Relaxed structures from a DFT study of gaseous MoEt; name: ethylmolybdenum

They can include metastable forms and fragments. An ion may have rearranged or come apart. Learned potentials proposed many of the starting structures.

The neutral form of MoEt (2 C, 5 H and 1 Mo atoms, sextet), relaxed in ωB97X-D3(BJ):
8
pbc="F F F"
Mo -0.742 -1.004 2.067
C 0.122 -0.228 -0.78
C -0.043 0.384 0.615
H -0.824 -0.624 -1.161
H 0.839 -1.055 -0.774
H 0.483 0.503 -1.514
H -0.748 1.228 0.58
H 0.914 0.797 0.967

The cation of MoEt (2 C, 5 H and 1 Mo atoms, charge +1, quintet), relaxed in ωB97X-D3(BJ):
8
pbc="F F F"
Mo -1.234 -0.922 1.194
C 0.168 -0.228 -0.631
C 0.069 0.578 0.628
H -0.502 -1.192 -0.59
H 1.144 -0.671 -0.823
H -0.228 0.254 -1.523
H -0.397 1.557 0.519
H 0.981 0.625 1.224

The anion of MoEt (2 C, 5 H and 1 Mo atoms, charge -1, quintet), relaxed in ωB97X-D3(BJ):
8
pbc="F F F"
Mo -0.766 -1.04 2.099
C 0.127 -0.205 -0.794
C -0.045 0.362 0.622
H -0.82 -0.593 -1.183
H 0.834 -1.042 -0.803
H 0.495 0.538 -1.52
H -0.742 1.215 0.598
H 0.917 0.765 0.98
